Relaxed point defects in HfTiC2 (R-3m)

Each is one defect in a periodic cell, named by the atoms that it adds and removes. Nearby atoms may have rearranged, and its site needn't be the most stable one. Unless it was free, the lattice is the bulk crystal's, which may come from another functional.

One interstitial He atom (C32HeHf16Ti16), relaxed in PBEsol with the lattice free:
65
Lattice="-6.3362 -3.658 -5.1411 0.0001 -7.3163 5.1411 -12.6722 -7.3161 5.141" pbc="T T T"
C -6.335 -5.476 -3.835
C -4.736 -2.735 -3.806
Ti -9.512 -7.311 -2.569
He -6.329 -5.479 -1.766
C -8.019 -6.449 -1.344
Hf -12.67 -10.957 -0.011
Hf -11.092 -8.223 -0.011
Hf -7.925 -8.219 -0.016
Hf -6.334 -5.477 0.053
C -15.832 -12.78 1.335
C -12.671 -12.784 1.342
C -9.509 -12.78 1.335
C -7.933 -10.05 1.335
C -14.249 -10.046 1.335
C -11.092 -10.046 1.335
C -9.51 -7.31 1.342
C -6.334 -7.302 1.345
C -3.158 -7.31 1.342
C -4.753 -4.564 1.345
C -1.573 -4.574 1.335
Ti -17.341 -11.83 2.52
Ti -8.001 -11.83 2.52
Ti -15.83 -14.627 2.572
Ti -12.671 -14.618 2.565
Ti -14.241 -11.874 2.554
Ti -11.1 -11.874 2.554
Ti -12.67 -9.135 2.558
Ti -9.513 -9.125 2.554
Ti -6.335 -9.124 2.572
Ti -11.083 -6.405 2.554
Ti -7.922 -6.393 2.565
Ti -4.747 -6.393 2.565
C -17.319 -13.767 3.798
C -14.245 -13.711 3.776
C -11.095 -13.711 3.776
C -15.829 -10.958 3.776
C -12.671 -10.963 3.775
C -9.512 -10.958 3.776
C -6.335 -10.848 3.797
C -11.087 -8.22 3.775
C -7.92 -8.21 3.776
C -4.749 -8.21 3.776
C -9.494 -5.483 3.776
C -6.334 -5.477 3.78
C -3.174 -5.483 3.776
Hf -17.416 -15.536 5.125
Hf -14.248 -15.54 5.131
Hf -15.836 -12.799 5.125
Hf -12.67 -12.803 5.117
Hf -9.505 -12.799 5.125
Hf -14.251 -10.047 5.126
Hf -11.09 -10.047 5.127
Hf -7.915 -10.045 5.125
Hf -4.754 -10.045 5.125
Hf -9.494 -7.301 5.117
Hf -3.175 -7.301 5.117
C -12.67 -14.628 6.476
C -11.095 -11.89 6.476
C -7.915 -11.88 6.485
Ti -15.828 -16.442 7.695
Ti -14.257 -13.721 7.695
Ti -12.671 -11.059 7.661
C -14.254 -15.537 8.916
C -12.67 -12.804 8.917
Hf -12.671 -14.626 10.268
